Relaxed crystal structures

Rb3Cu8S6 (C2/m), relaxed in r2SCAN:
{"group": "C2/m", "cell": {"a": 17.847, "b": 3.861, "c": 9.959, "beta": 107.96}, "sites": [["Rb", "2a", 0, 0, 0], ["Rb", "4i", 0.1924, 0, 0.2999], ["Cu", "4i", 0.0158, 0, 0.6394], ["Cu", "4i", 0.1967, 0, 0.9119], ["Cu", "4i", 0.405, 0, 0.2062], ["Cu", "4i", 0.4124, 0, 0.4626], ["S", "4i", 0.1496, 0, 0.6537], ["S", "4i", 0.3361, 0, 0.9806], ["S", "4i", 0.4608, 0, 0.6999]]}

CsCuS2 (Immm), relaxed in r2SCAN:
{"group": "Immm", "cell": {"a": 6.847, "b": 11.277, "c": 5.813}, "sites": [["Cs", "4g", 0, 0.3177, 0], ["Cu", "4i", 0, 0, 0.2473], ["S", "4e", 0.2489, 0, 0], ["S", "4h", 0, 0.1476, 0.5]]}

CsCuS2 (Cmcm), no spin, relaxed in r2SCAN:
{"group": "Cmcm", "cell": {"a": 6.216, "b": 13.698, "c": 6.641}, "sites": [["Cs", "4c", 0, 0.3327, 0.25], ["Cu", "4c", 0, 0.0018, 0.25], ["S", "8f", 0, 0.1052, -0.0029]]}

CsCuS2 (Cmcm), no spin, relaxed in r2SCAN:
{"group": "Cmcm", "cell": {"a": 7.412, "b": 11.952, "c": 5.965}, "sites": [["Cs", "4c", 0, 0.3285, 0.25], ["Cu", "4a", 0, 0, 0], ["S", "8g", 0.2015, 0.0534, 0.25]]}

K3Cu4S8 (Imm2), relaxed in r2SCAN:
{"group": "Imm2", "cell": {"a": 6.327, "b": 13.146, "c": 10.935}, "sites": [["K", "2b", 0, 0.5, 0.334], ["K", "4d", 0, 0.3142, 0.7114], ["Cu", "4d", 0, 0.1214, 0.0224], ["Cu", "4d", 0, 0.3585, 0.0116], ["S", "4c", 0.225, 0, 0.0682], ["S", "4c", 0.6758, 0, 0.5562], ["S", "8e", 0.232, 0.2397, 0.9724]]}

KCuS2 (Cmcm), no spin, relaxed in r2SCAN:
{"group": "Cmcm", "cell": {"a": 7.099, "b": 10.562, "c": 5.95}, "sites": [["K", "4c", 0, 0.3315, 0.25], ["Cu", "4a", 0, 0, 0], ["S", "8g", 0.211, 0.0603, 0.25]]}

Rb4Cu4S5 (Cmmm), relaxed in r2SCAN:
{"group": "Cmmm", "cell": {"a": 5.41, "b": 21.909, "c": 5.411}, "sites": [["Rb", "4i", 0, 0.4059, 0], ["Rb", "4j", 0, 0.0943, 0.5], ["Cu", "8m", 0.25, 0.25, 0.2502], ["S", "2a", 0, 0, 0], ["S", "4i", 0, 0.1894, 0], ["S", "4j", 0, 0.3125, 0.5]]}

K4Cu4S5 (Cmmm), relaxed in r2SCAN:
{"group": "Cmmm", "cell": {"a": 5.329, "b": 20.966, "c": 5.334}, "sites": [["K", "4i", 0, 0.4068, 0], ["K", "4j", 0, 0.0933, 0.5], ["Cu", "8m", 0.25, 0.25, 0.2507], ["S", "2a", 0, 0, 0], ["S", "4i", 0, 0.1857, 0], ["S", "4j", 0, 0.3171, 0.5]]}

Cs4Cu4S5 (Cmmm), relaxed in r2SCAN:
{"group": "Cmmm", "cell": {"a": 5.528, "b": 22.89, "c": 5.531}, "sites": [["Cs", "4i", 0, 0.4044, 0], ["Cs", "4j", 0, 0.0957, 0.5], ["Cu", "8m", 0.25, 0.25, 0.2502], ["S", "2a", 0, 0, 0], ["S", "4i", 0, 0.1939, 0], ["S", "4j", 0, 0.3076, 0.5]]}

Cu3SnS4 (I-42m), relaxed in LDA:
{"group": "I-42m", "cell": {"a": 5.245, "c": 10.568}, "sites": [["Sn", "2a", 0, 0, 0], ["Cu", "2b", 0, 0, 0.5], ["Cu", "4d", 0, 0.5, 0.25], ["S", "8i", 0.2672, 0.2672, 0.1333]]}

KBaCu2S4 (Amm2), relaxed in r2SCAN:
{"group": "Amm2", "cell": {"a": 5.392, "b": 6.811, "c": 10.847}, "sites": [["Ba", "2a", 0, 0, 0.338], ["K", "2b", 0.5, 0, 0.6363], ["Cu", "4c", 0.2528, 0, -0.0172], ["S", "4d", 0, 0.2221, 0.0749], ["S", "4e", 0.5, 0.2288, 0.8913]]}

Cs2Cu3S4 (Fmmm), relaxed in r2SCAN:
{"group": "Fmmm", "cell": {"a": 6.136, "b": 10.236, "c": 15.033}, "sites": [["Cs", "8i", 0, 0, 0.3303], ["Cu", "4a", 0, 0, 0], ["Cu", "8e", 0.25, 0.25, 0], ["S", "16m", 0, 0.1688, 0.1023]]}
